Relaxed structures from a DFT study of one triplet O2 molecule in hydrogenated amorphous carbon (a-C:H) with 36% H (modelled as C96H54)

They can include metastable forms, forms that only their symmetry keeps from distorting, and reference structures, such as a clean host or a free molecule. Many lattices were held, and may come from another functional. Learned potentials proposed many of the starting structures, and made any amorphous part.

A cell of the film with one added O2 (96 C, 54 H and 2 O atoms, net moment 2 μB), relaxed in r2SCAN+rVV10:
152
Lattice="10.7473 0.3536 -0.4012 0.3643 10.5451 0.0131 -0.4098 0.0125 10.3852" pbc="T T T"
C 9.931 5.796 -0.084
H 1.13 2.839 -0.014
C 3.322 7.905 0.137
C 6.346 5.508 0.226
C 7.662 5.826 0.214
C 0.374 7.964 0.165
C 9.817 10.348 0.19
H 3.463 2.239 0.314
H 5.722 2.492 0.313
H 1.167 4.948 0.44
C 8.042 8.351 0.353
H 3.754 3.954 0.601
H 2.565 6.017 0.727
C 10.262 8.065 0.739
H 9.446 1.873 0.796
C 6.615 8.752 0.754
C 5.406 6.584 0.856
C 9.996 0.962 1.036
C 8.226 6.95 1.007
C 9.241 9.129 0.985
H 0.278 0.813 1.13
C 9.737 6.719 1.105
H 3.187 8.248 1.169
H 6.618 9.721 1.26
O 7.136 1.285 1.403
H 4.596 6.085 1.397
O 7.504 2.462 1.533
C 6.149 7.62 1.747
H 4.175 1.278 2.224
C 7.472 7.114 2.266
C 8.854 9.336 2.423
H 1.712 1.653 2.487
C 10.256 6.277 2.451
C 10.014 0.777 2.575
H 3.504 3.639 2.707
H 0.312 5.192 2.788
H 4.825 9.068 2.76
H 7.383 6.191 2.852
H 9.793 1.762 3.009
C 5.485 8.224 2.997
C 7.99 8.243 3.139
C 9.308 10.383 3.144
C 1.782 0.85 3.23
H 5.806 2.795 3.159
H 10.533 3.856 3.198
C 4.366 1.191 3.302
H 4.404 5.761 3.329
H 5.106 0.393 3.425
C 0.685 0.117 3.49
H 7.982 3.819 3.458
H 4.879 7.503 3.556
H 7.844 2.055 3.663
C 3.913 3.626 3.725
C 9.951 6.696 3.711
C 4.969 2.508 3.802
C 6.687 8.661 3.815
C 4.613 4.921 3.981
C 3.054 0.845 4.058
H 1.827 3.277 4.108
C 9.008 7.756 4.136
C 10.025 3.919 4.151
C 8.68 3.922 4.28
H 1.133 9.872 4.253
C 8.612 10.71 4.425
C 7.679 1.371 4.469
H 3.51 10.397 4.539
C 2.745 3.287 4.709
C 10.642 6.134 4.881
C 5.526 5 4.951
C 6.767 9.187 5.029
H 6.105 5.909 5.118
H 2.21 5.249 5.233
C 2.914 1.858 5.25
C 5.421 2.441 5.267
C 9.146 8.487 5.271
H 0.79 1.444 5.386
C 10.603 4.613 5.363
C 8.15 9.629 5.481
C 6.72 1.635 5.55
C 8.305 4.184 5.659
H 5.901 9.369 5.665
H 6.341 0.66 5.793
C 2.434 4.337 5.796
H 0.391 8.818 5.761
C 5.698 3.852 5.892
C 10.507 8.462 5.931
C 1.661 1.481 6.045
C 4.241 1.812 6.087
C 0.255 6.686 6.205
H 4.436 0.748 6.29
C 9.428 4.546 6.327
H 10.035 10.786 6.3
H 1.782 0.478 6.491
C 7.127 3.773 6.509
C 1.164 3.938 6.555
H 3.608 5.836 6.702
C 7.333 2.251 6.899
C 3.409 4.792 6.934
C 8.152 10.072 7.031
C 1.462 2.489 7.128
C 4.717 4.023 7.142
H 5.213 6.643 7.093
H 7.352 5.736 7.224
C 9.487 10.841 7.25
C 8.822 1.811 7.33
C 4.199 2.572 7.441
C 10.692 8.75 7.431
C 0.727 6.265 7.45
H 8.237 9.095 7.52
C 9.789 2.7 7.655
C 7.115 4.753 7.657
C 9.578 4.23 7.801
C 1.118 4.898 7.771
C 7.019 10.746 7.83
C 6.429 1.535 7.939
C 2.767 2.454 7.983
C 5.301 6.309 8.134
C 10.32 9.855 8.13
C 5.655 4.812 8.184
C 0.493 2.092 8.292
C 2.557 4.823 8.286
H 2.732 1.436 8.409
C 0.517 7.205 8.398
H 6.395 10.072 8.396
H 6.167 6.851 8.521
H 0.697 1.049 8.562
C 5.096 2.013 8.584
C 8.261 4.422 8.62
H 4.651 1.07 8.935
C 0.168 4.385 8.876
H 8.067 3.416 9.015
C 4.125 6.648 8.968
H 5.753 8.664 9.026
C 2.467 3.44 9.066
C 2.959 6.006 9.096
C 0.946 3.138 9.336
C 5.683 4.306 9.648
C 10.545 9.78 9.645
H 7.781 8.325 9.652
C 4.879 3.012 9.843
H 6.651 3.837 9.76
C 8.365 5.312 9.818
C 0.671 6.862 9.824
H 2.598 8.724 9.844
H 4.618 9.655 9.929
H 8.604 10.757 9.943
C 5.225 8.743 9.977
C 0.079 5.378 10.067
C 3.401 3.182 10.22
C 2.148 6.657 10.207
C 4.333 7.533 10.152
H 0.71 10.009 10.256

A cell of the film with one added O2 (96 C, 54 H and 2 O atoms, net moment 2 μB), relaxed in r2SCAN+rVV10:
152
Lattice="10.7473 0.3536 -0.4012 0.3643 10.5451 0.0131 -0.4098 0.0125 10.3852" pbc="T T T"
C 10.005 5.807 -0.055
O 2.498 0.427 0.034
H 1.211 2.851 0.001
C 3.401 7.894 0.154
C 0.441 7.988 0.204
C 9.793 10.341 0.188
H 5.841 2.473 0.336
C 6.423 5.501 0.257
C 7.739 5.818 0.252
H 3.544 2.372 0.423
C 8.107 8.331 0.38
H 1.239 4.963 0.462
H 10.6 1.579 0.589
H 3.89 4.083 0.552
H 2.641 6.007 0.744
C 10.325 8.076 0.772
C 6.686 8.749 0.764
C 5.48 6.582 0.881
O 3.69 10.615 0.906
C 9.759 1.031 1.034
H 8.896 1.71 0.986
C 8.295 6.942 1.047
C 9.284 9.12 1.008
C 9.809 6.724 1.138
H 3.26 8.244 1.181
H 6.691 9.734 1.249
H 4.668 6.087 1.423
C 6.216 7.629 1.772
H 4.236 1.403 2.227
C 7.535 7.119 2.302
C 8.907 9.342 2.445
C 10.032 0.802 2.541
C 10.327 6.288 2.486
H 1.667 1.849 2.595
H 3.581 3.708 2.725
H 0.389 5.208 2.829
H 4.903 9.097 2.767
H 7.435 6.201 2.893
H 9.848 1.774 3.016
C 5.551 8.248 3.016
C 1.795 0.956 3.218
H 5.872 2.841 3.165
H 10.617 3.857 3.222
C 8.053 8.251 3.17
C 9.363 10.391 3.152
C 4.412 1.267 3.295
C 0.741 0.13 3.357
H 5.135 0.449 3.392
H 4.485 5.819 3.369
H 8.066 3.799 3.476
H 7.813 2.019 3.581
H 4.932 7.541 3.578
C 3.986 3.685 3.746
C 10.016 6.713 3.745
C 5.034 2.561 3.817
C 6.752 8.676 3.841
C 3.088 0.914 4.031
C 4.69 4.975 4.014
H 1.235 9.78 3.984
H 1.898 3.345 4.119
C 10.105 3.934 4.171
C 9.074 7.773 4.168
C 8.76 3.92 4.299
C 7.714 1.382 4.443
C 8.671 10.731 4.43
H 3.531 10.451 4.48
C 2.813 3.339 4.723
C 10.707 6.156 4.913
C 5.604 5.038 4.983
C 6.835 9.213 5.052
C 2.971 1.902 5.247
H 6.19 5.942 5.157
C 5.488 2.477 5.276
H 2.284 5.295 5.265
C 9.213 8.51 5.298
H 0.85 1.475 5.391
C 6.781 1.662 5.546
C 8.222 9.657 5.499
C 8.379 4.2 5.673
H 5.97 9.405 5.685
H 6.4 0.689 5.795
C -0.07 4.282 5.783
C 2.506 4.375 5.817
H 0.459 8.84 5.794
C 5.772 3.88 5.912
C 1.725 1.516 6.046
C 10.573 8.486 5.965
C 4.304 1.842 6.085
C 0.32 6.711 6.24
H 4.495 0.775 6.274
C 9.501 4.569 6.343
H 10.117 10.801 6.328
H 1.856 0.511 6.483
C 7.202 3.79 6.524
C 1.238 3.967 6.573
H 3.69 5.859 6.73
C 7.406 2.269 6.902
C 3.485 4.815 6.955
C 8.228 10.093 7.045
C 1.535 2.517 7.139
H 5.3 6.649 7.123
C 4.791 4.04 7.161
H 7.425 5.75 7.247
C 8.895 1.835 7.339
C 9.561 10.864 7.272
C 4.27 2.591 7.451
C 0.798 6.291 7.48
H 8.312 9.115 7.532
C 9.863 2.724 7.663
C 7.193 4.764 7.676
C 9.653 4.254 7.818
C 1.191 4.921 7.792
C 7.09 10.761 7.835
C 6.5 1.549 7.941
C 0.012 8.42 7.87
C 2.842 2.472 7.995
C 5.734 4.816 8.207
C 5.379 6.308 8.162
C 10.384 9.883 8.172
C 0.567 2.117 8.302
C 2.63 4.838 8.301
H 2.804 1.454 8.412
C 0.586 7.231 8.432
H 6.461 10.084 8.395
H 0.769 1.073 8.562
C 5.17 2.021 8.591
C 8.34 4.437 8.64
H 6.245 6.844 8.557
H 4.721 1.079 8.937
C 0.244 4.405 8.897
H 8.153 3.427 9.028
C 4.201 6.643 8.99
H 5.876 8.594 9.038
C 2.551 3.457 9.082
C 3.029 6.012 9.113
C 1.024 3.156 9.352
C 5.777 4.304 9.669
H 7.857 8.295 9.681
C 10.576 9.808 9.688
H 6.749 3.846 9.773
C 8.441 5.319 9.845
C 4.977 3.011 9.866
C 0.744 6.884 9.857
H 2.672 8.698 9.853
H 4.734 9.632 9.865
H 8.579 10.657 9.893
C 5.32 8.717 9.969
C 0.151 5.396 10.092
C 3.5 3.243 10.245
C 2.224 6.655 10.229
C 4.413 7.525 10.171
H 0.715 10.068 10.338

A cell of the film with one added O2 (96 C, 54 H and 2 O atoms, net moment 2 μB), relaxed in r2SCAN+rVV10:
152
Lattice="10.3163 0.1272 0.0438 0.1271 10.4999 -0.0639 0.0438 -0.0637 10.2282" pbc="T T T"
C 4.467 6.597 0.026
C 3.783 0.322 0.089
C 6.375 8.512 0.084
C 8.237 10.037 0.129
C 5.034 4.1 0.249
C 9.703 10.381 0.232
H 9.64 0.956 0.445
H 6.406 1.627 0.541
H 3.894 7.402 0.492
C 0.981 8.384 0.743
H 8.826 2.925 0.91
C 2.282 9.184 0.852
C 4.748 0.365 1.028
H 3.824 2.566 0.962
C 4.483 5.416 0.975
C 8.823 6.753 1.045
C 7.801 5.578 1.215
C 5.621 1.601 1.295
C 4.81 2.924 1.272
C 2.984 5.209 1.305
C 10.185 6.307 1.415
C 6.55 6.437 1.433
C 0.977 6.955 1.397
H 0.273 1.727 1.514
C 10.23 9.569 1.456
H 7.249 3.022 1.648
C 6.498 9.003 1.556
C 7.789 9.938 1.589
H 0.285 4.08 1.696
C 5.156 9.668 1.804
C 8.313 3.088 1.864
C 5.35 5.835 2.078
C 2.184 6.378 2.082
C 10.039 5.031 2.203
C 8.444 7.658 2.196
C 8.924 9.064 2.158
C 2.739 9.532 2.204
H 2.334 3.274 2.322
C 8.485 4.581 2.299
H 2.888 7.185 2.271
C 6.931 7.687 2.256
C 3.051 4.096 2.449
H 4.852 6.728 2.44
C 10.247 1.488 2.531
C 4.132 9.139 2.489
C 7.59 0.681 2.626
C 6.255 1.349 2.625
C 4.463 3.533 2.65
C 0.472 10.377 2.604
C 8.708 1.868 2.783
C 1.879 10.106 3.047
H 8.82 7.189 3.107
H 0.506 1.94 3.209
C 5.272 4.824 3.233
H 4.316 8.306 3.162
H 8.989 9.298 3.215
H 6.57 7.612 3.293
C 0.345 5.213 3.527
C 1.758 5.812 3.486
H 7.676 0.174 3.591
H 10.239 10.216 3.554
C 5.59 1.624 3.766
C 4.431 2.513 3.762
C 7.991 4.696 3.789
C 2.833 4.804 3.807
H 4.048 6.539 3.851
H 10.041 6.147 3.971
C 4.191 5.498 4.143
H 8.181 5.723 4.08
H 6.41 3.371 4.234
C 6.469 4.447 4.193
H 1.773 6.644 4.194
C 8.66 2.241 4.311
C 0.121 4.021 4.378
C 2.296 10.29 4.49
H 3.215 0.107 4.558
C 8.968 3.762 4.614
H 9.492 1.667 4.749
C 3.554 2.645 4.778
C 1.119 3.342 4.947
C 2.549 3.764 4.883
H 6.327 0.102 5.031
H 1.58 0.587 5.026
C 6.21 1.186 5.071
H 4.179 8.414 5.2
H 8.885 8.719 5.198
C 7.492 1.943 5.292
C 2.164 9.027 5.29
H 9.127 6.558 5.403
C 4.75 5.528 5.535
H 7.279 9.396 5.513
H 3.592 1.966 5.627
H 0.905 2.463 5.556
C 5.959 4.924 5.619
C 3.184 8.193 5.594
H 1.169 8.783 5.67
H 5.554 1.398 5.92
H 2.756 4.239 5.862
C 8.093 8.817 5.948
C 8.265 6.407 6.043
C 8.702 3.82 6.126
C 7.655 2.74 6.349
C 7.598 7.487 6.418
H 1.048 5.471 6.484
H 9.628 3.555 6.649
C 3.098 7.111 6.56
C 4.009 6.079 6.668
C 8.149 5.127 6.771
C 6.624 4.728 6.997
H 8.616 10.525 7.246
C 0.926 6.225 7.258
H 5.711 8.002 7.33
C 8.555 9.431 7.265
C 6.807 3.27 7.388
C 1.925 7.171 7.47
H 9.541 9.033 7.516
C 6.719 7.702 7.647
H 4.013 4.29 7.805
O 1.568 2.062 8.027
C 4.278 5.351 7.973
H 2.48 10.053 7.994
C 8.916 5.467 8.066
C 10.085 6.42 8.063
H 3.777 8.917 8.228
C 7.465 8.949 8.243
C 5.874 5.297 8.259
H 6.738 9.771 8.296
H 9.324 4.523 8.456
C 1.817 8.1 8.526
C 2.801 9.216 8.641
C 6.647 3.038 8.694
C 6.595 6.551 8.718
O 0.693 2.291 8.86
H 6.958 2.098 9.142
C 7.971 6.057 9.118
C 10.007 7.314 9.13
C 3.608 5.792 9.263
C 6.283 4.267 9.506
H 1.947 4.423 9.544
C 0.794 7.957 9.477
H 10.312 10.114 9.548
H 3.73 1.102 9.623
H 4.336 3.767 9.733
C 7.824 8.637 9.692
C 8.69 7.259 9.841
H 5.741 9.11 9.772
H 7.618 0.254 9.867
H 8.42 4.125 9.929
C 2.678 5.093 9.994
C 2.994 9.675 10.041
C 7.659 4.887 10.068
C 5.991 6.992 10.15

A cell of the film with one added O2 (96 C, 54 H and 2 O atoms, net moment 2 μB), relaxed in r2SCAN+rVV10:
152
Lattice="10.3163 0.1272 0.0438 0.1271 10.4999 -0.0639 0.0438 -0.0637 10.2282" pbc="T T T"
C 4.502 6.589 0.017
C 3.82 0.313 0.082
C 6.41 8.503 0.076
C 8.272 10.029 0.121
C 5.069 4.091 0.24
C 9.739 10.372 0.223
H 9.678 0.948 0.432
H 6.442 1.618 0.532
H 3.928 7.392 0.484
C 1.017 8.376 0.734
C 2.318 9.174 0.844
H 8.864 2.916 0.902
C 4.784 0.356 1.021
H 3.86 2.557 0.953
C 4.519 5.406 0.966
C 8.859 6.744 1.037
C 7.836 5.57 1.206
C 5.657 1.593 1.287
C 4.846 2.915 1.263
C 3.02 5.199 1.297
C 10.22 6.298 1.406
C 6.585 6.428 1.424
C 1.012 6.946 1.388
C 10.265 9.561 1.447
H 0.309 1.718 1.505
C 6.533 8.994 1.548
H 7.286 3.013 1.637
C 7.825 9.93 1.581
H 0.321 4.07 1.688
C 5.192 9.659 1.797
C 8.349 3.079 1.855
C 5.385 5.826 2.069
C 2.22 6.368 2.073
C 8.96 9.055 2.149
C 10.075 5.022 2.194
C 8.48 7.65 2.188
C 6.967 7.679 2.248
C 2.774 9.524 2.196
H 2.37 3.264 2.314
C 8.52 4.573 2.289
H 2.925 7.175 2.26
C 3.087 4.087 2.441
H 4.886 6.719 2.43
C 10.283 1.48 2.522
C 4.168 9.13 2.482
C 7.626 0.672 2.618
C 6.291 1.34 2.617
C 4.498 3.524 2.641
C 0.507 10.369 2.595
C 8.744 1.859 2.774
C 1.914 10.097 3.039
H 8.856 7.18 3.098
H 0.543 1.932 3.199
C 5.308 4.815 3.225
H 4.351 8.297 3.154
H 9.025 9.289 3.206
H 6.605 7.602 3.284
C 0.381 5.204 3.518
C 1.793 5.803 3.477
H 10.274 10.209 3.545
H 7.713 0.166 3.583
C 5.626 1.615 3.758
C 4.467 2.504 3.754
C 8.027 4.688 3.78
C 2.869 4.795 3.799
H 4.084 6.53 3.842
H 10.077 6.138 3.963
C 4.227 5.489 4.134
H 8.217 5.714 4.071
H 6.446 3.362 4.225
C 6.505 4.439 4.185
H 1.808 6.636 4.185
C 8.696 2.233 4.302
C 0.157 4.012 4.37
C 2.33 10.281 4.482
H 3.249 0.099 4.551
C 9.004 3.754 4.605
H 9.528 1.66 4.74
C 3.589 2.636 4.769
C 1.155 3.334 4.942
C 2.585 3.756 4.875
H 6.363 0.094 5.023
H 1.613 0.576 5.018
C 6.245 1.177 5.063
H 4.214 8.405 5.192
H 8.922 8.713 5.19
C 7.527 1.935 5.283
C 2.199 9.016 5.281
H 9.162 6.551 5.394
C 4.787 5.52 5.526
H 7.315 9.389 5.505
H 3.628 1.957 5.619
H 0.941 2.458 5.554
C 5.995 4.915 5.61
C 3.219 8.183 5.585
H 1.204 8.772 5.661
H 5.59 1.39 5.912
H 2.794 4.23 5.854
C 8.13 8.81 5.941
C 8.301 6.399 6.034
C 8.737 3.812 6.117
C 7.69 2.733 6.339
C 7.635 7.479 6.409
H 1.083 5.463 6.476
H 9.661 3.546 6.64
C 3.134 7.101 6.552
C 4.044 6.071 6.66
C 8.185 5.119 6.762
C 6.66 4.72 6.988
H 8.652 10.518 7.239
C 0.962 6.216 7.25
H 5.747 7.994 7.321
C 8.591 9.424 7.258
C 6.842 3.262 7.379
C 1.961 7.162 7.462
H 9.577 9.026 7.509
C 6.755 7.694 7.639
H 4.05 4.281 7.797
C 4.314 5.342 7.964
H 2.526 10.041 7.983
C 8.951 5.459 8.058
C 10.121 6.411 8.054
O 1.82 2.274 8.165
C 5.91 5.289 8.25
H 3.817 8.9 8.226
C 7.501 8.941 8.235
H 6.773 9.763 8.288
H 9.358 4.514 8.446
O 0.639 2.109 8.471
C 1.853 8.091 8.518
C 2.84 9.205 8.634
C 6.683 3.029 8.685
C 6.63 6.543 8.709
H 6.996 2.091 9.133
C 8.007 6.048 9.11
C 10.043 7.305 9.122
C 3.644 5.781 9.255
C 6.319 4.258 9.497
H 1.975 4.421 9.536
C 0.83 7.948 9.468
H 10.346 10.103 9.538
H 3.766 1.092 9.616
H 4.371 3.757 9.724
C 7.859 8.629 9.684
C 8.726 7.25 9.832
H 5.777 9.102 9.764
H 7.653 0.246 9.859
H 8.455 4.116 9.921
C 2.711 5.083 9.986
C 3.031 9.666 10.033
C 7.694 4.879 10.059
C 6.027 6.983 10.141

A cell of the film with one added O2 (96 C, 54 H and 2 O atoms, net moment 2 μB), relaxed in r2SCAN+rVV10:
152
Lattice="10.3163 0.1272 0.0438 0.1271 10.4999 -0.0639 0.0438 -0.0637 10.2282" pbc="T T T"
C 4.414 6.58 0.014
C 3.734 0.305 0.081
C 6.323 8.497 0.076
C 8.185 10.021 0.122
C 4.985 4.083 0.238
C 9.653 10.363 0.224
H 9.591 0.938 0.435
H 6.356 1.61 0.532
H 3.839 7.384 0.48
C 0.93 8.369 0.733
C 2.231 9.167 0.842
H 8.773 2.909 0.897
C 4.698 0.348 1.021
H 3.774 2.55 0.951
C 4.432 5.398 0.963
C 8.772 6.738 1.034
C 7.75 5.563 1.203
C 5.571 1.585 1.286
C 4.761 2.908 1.262
C 2.933 5.189 1.293
C 10.133 6.291 1.402
C 6.499 6.421 1.422
C 0.926 6.938 1.384
C 10.178 9.553 1.448
H 0.224 1.711 1.503
C 6.446 8.987 1.548
H 7.198 3.006 1.637
C 7.738 9.922 1.582
H 0.234 4.063 1.684
C 5.105 9.652 1.798
C 8.261 3.072 1.852
C 5.298 5.818 2.066
C 2.133 6.36 2.068
C 8.873 9.047 2.15
C 9.988 5.015 2.19
C 8.393 7.642 2.187
C 6.88 7.671 2.247
C 2.687 9.516 2.194
H 2.284 3.256 2.313
C 8.434 4.566 2.286
H 2.838 7.167 2.255
C 3 4.08 2.439
H 4.799 6.712 2.427
C 10.197 1.473 2.52
C 4.08 9.123 2.481
C 7.54 0.665 2.618
C 6.205 1.333 2.617
C 4.412 3.518 2.64
C 0.42 10.362 2.595
C 8.658 1.853 2.772
C 1.827 10.091 3.038
H 8.769 7.171 3.096
H 0.457 1.926 3.197
C 5.221 4.809 3.222
H 4.263 8.288 3.152
H 8.938 9.28 3.207
H 6.518 7.593 3.283
C 0.296 5.196 3.514
C 1.707 5.796 3.473
H 10.188 10.203 3.545
H 7.627 0.16 3.583
C 5.54 1.61 3.758
C 4.381 2.498 3.753
C 7.941 4.682 3.776
C 2.782 4.789 3.796
H 3.997 6.524 3.839
H 9.991 6.129 3.96
C 4.14 5.484 4.131
H 8.131 5.709 4.066
H 6.36 3.357 4.223
C 6.419 4.434 4.182
H 1.721 6.63 4.18
C 8.61 2.228 4.3
C 0.071 4.005 4.367
H 3.162 0.093 4.549
C 2.244 10.276 4.48
C 8.918 3.75 4.601
H 9.443 1.655 4.738
C 3.503 2.631 4.768
C 1.068 3.331 4.945
C 2.499 3.751 4.874
H 6.275 0.09 5.026
H 1.527 0.572 5.015
C 6.16 1.174 5.063
H 4.127 8.4 5.189
H 8.834 8.713 5.19
C 7.443 1.931 5.282
C 2.112 9.012 5.279
H 9.071 6.55 5.387
C 4.7 5.515 5.523
H 7.227 9.389 5.506
H 3.542 1.952 5.618
H 0.854 2.46 5.565
C 5.908 4.91 5.608
C 3.133 8.178 5.583
H 1.117 8.768 5.66
H 5.505 1.39 5.912
H 2.71 4.227 5.851
C 8.041 8.809 5.941
C 8.211 6.398 6.029
C 8.65 3.811 6.112
C 7.607 2.73 6.338
C 7.546 7.478 6.407
H 0.994 5.462 6.47
C 3.047 7.097 6.55
H 9.575 3.551 6.634
C 3.957 6.066 6.657
C 8.096 5.117 6.758
C 6.573 4.716 6.985
C 0.873 6.215 7.245
H 8.562 10.517 7.24
H 5.659 7.991 7.321
C 8.502 9.422 7.259
C 6.758 3.258 7.377
C 1.873 7.158 7.459
H 9.489 9.026 7.509
C 6.667 7.691 7.638
H 3.965 4.274 7.792
C 4.228 5.335 7.961
H 2.431 10.041 7.986
C 8.863 5.456 8.053
C 10.032 6.409 8.05
C 5.823 5.284 8.247
H 3.727 8.901 8.219
C 7.412 8.937 8.236
O 0.088 1.981 8.329
H 6.685 9.759 8.29
H 9.27 4.511 8.441
C 1.766 8.086 8.516
O 1.292 1.969 8.585
C 2.751 9.203 8.632
C 6.6 3.024 8.683
C 6.542 6.538 8.707
H 6.915 2.086 9.131
C 7.919 6.044 9.107
C 9.955 7.301 9.12
C 3.556 5.772 9.252
C 6.234 4.253 9.495
H 1.902 4.394 9.53
C 0.743 7.943 9.466
H 10.259 10.091 9.54
H 3.683 1.085 9.615
H 4.288 3.748 9.722
C 7.771 8.623 9.683
C 8.638 7.245 9.83
H 5.689 9.096 9.765
H 7.568 0.24 9.86
H 8.371 4.112 9.916
C 2.627 5.07 9.981
C 2.943 9.66 10.032
C 7.609 4.873 10.056
C 5.939 6.977 10.139

A cell of the film with one added O2 (96 C, 54 H and 2 O atoms, net moment 2 μB), relaxed in r2SCAN+rVV10:
152
Lattice="10.3163 0.1272 0.0438 0.1271 10.4999 -0.0639 0.0438 -0.0637 10.2282" pbc="T T T"
C 4.501 6.601 0.019
C 3.774 0.334 0.147
C 6.412 8.518 0.085
C 8.28 10.035 0.138
C 5.075 4.103 0.239
C 9.747 10.378 0.243
H 9.686 0.954 0.451
H 6.424 1.61 0.52
H 3.924 7.402 0.484
C 1.009 8.376 0.763
H 8.882 2.93 0.911
C 2.308 9.166 0.884
H 3.863 2.578 0.955
C 4.52 5.418 0.966
C 4.769 0.366 1.052
C 8.858 6.751 1.05
C 7.835 5.579 1.215
C 5.653 1.601 1.288
C 4.851 2.93 1.262
C 3.021 5.208 1.297
C 10.218 6.301 1.417
C 6.585 6.441 1.43
C 1.008 6.949 1.403
H 0.326 1.718 1.52
C 10.265 9.567 1.473
H 7.298 3.013 1.632
C 6.534 9.004 1.56
C 7.828 9.939 1.596
H 0.323 4.075 1.698
C 5.192 9.665 1.816
C 8.358 3.087 1.86
C 5.384 5.84 2.071
C 2.221 6.376 2.075
C 10.076 5.028 2.202
C 8.479 7.657 2.202
C 8.958 9.063 2.168
C 2.771 9.516 2.233
H 2.377 3.276 2.317
C 8.522 4.581 2.297
H 2.926 7.184 2.259
C 6.966 7.688 2.257
C 3.092 4.101 2.44
H 4.883 6.733 2.429
C 10.294 1.486 2.537
C 4.172 9.133 2.507
C 7.631 0.686 2.627
C 6.3 1.358 2.612
C 4.504 3.543 2.638
C 0.508 10.374 2.621
C 8.755 1.871 2.783
H 8.853 7.187 3.112
C 1.912 10.098 3.072
H 0.553 1.941 3.214
C 5.312 4.831 3.227
H 4.364 8.301 3.178
H 9.018 9.296 3.226
H 6.602 7.61 3.292
C 0.387 5.215 3.523
C 1.798 5.815 3.48
H 7.705 0.185 3.596
H 10.267 10.221 3.568
C 5.636 1.641 3.749
C 4.471 2.521 3.741
C 8.032 4.7 3.787
C 2.874 4.809 3.799
H 4.087 6.545 3.846
H 10.082 6.15 3.968
C 4.23 5.504 4.137
H 8.223 5.728 4.074
H 6.448 3.379 4.228
C 6.509 4.455 4.189
H 1.814 6.649 4.187
C 8.71 2.25 4.309
C 0.165 4.027 4.378
C 2.33 10.296 4.512
H 3.249 0.111 4.578
C 9.014 3.772 4.612
H 9.542 1.678 4.748
C 3.587 2.645 4.749
C 2.592 3.768 4.871
H 1.615 0.596 5.042
C 1.162 3.351 4.95
H 6.309 0.147 5.095
C 6.245 1.237 5.062
H 4.21 8.42 5.211
H 8.909 8.741 5.191
C 7.543 1.961 5.283
C 2.197 9.037 5.317
H 9.159 6.578 5.395
C 4.788 5.535 5.531
H 7.313 9.429 5.535
H 3.613 1.953 5.582
H 0.951 2.481 5.572
C 5.997 4.931 5.615
C 3.218 8.2 5.612
H 1.204 8.796 5.703
H 2.813 4.235 5.85
H 5.596 1.541 5.876
C 8.3 6.424 6.038
C 8.127 8.836 5.952
C 8.749 3.834 6.124
C 7.705 2.753 6.344
C 7.63 7.502 6.414
H 1.081 5.487 6.482
H 9.676 3.577 6.648
C 3.138 7.116 6.574
C 4.047 6.083 6.669
C 8.188 5.141 6.766
C 6.665 4.738 6.991
C 0.962 6.233 7.263
H 5.753 8.029 7.344
C 8.612 9.428 7.272
H 8.682 10.522 7.263
C 6.852 3.28 7.381
O 4.831 0.214 7.485
O 3.975 1.105 7.497
C 1.965 7.17 7.488
H 9.597 9.017 7.505
C 6.76 7.714 7.651
H 4.061 4.288 7.798
C 4.32 5.35 7.968
H 2.475 10.045 8.034
C 8.949 5.475 8.065
C 10.12 6.426 8.067
C 5.914 5.303 8.254
H 3.79 8.94 8.25
C 7.522 8.948 8.252
H 6.809 9.776 8.307
H 9.353 4.529 8.451
C 1.852 8.087 8.556
C 6.691 3.045 8.686
C 6.631 6.558 8.716
C 2.812 9.213 8.679
H 6.998 2.104 9.132
C 8.006 6.062 9.119
C 10.04 7.311 9.141
C 3.645 5.788 9.256
C 6.324 4.272 9.5
H 2 4.398 9.533
C 0.826 7.946 9.498
H 10.357 10.103 9.562
H 3.677 1.138 9.729
H 4.38 3.767 9.722
C 7.868 8.636 9.7
C 8.725 7.258 9.848
H 5.785 9.124 9.771
H 7.663 0.252 9.873
H 8.458 4.13 9.928
C 2.717 5.084 9.986
C 7.696 4.891 10.067
C 6.026 6.998 10.146
C 3.009 9.672 10.076
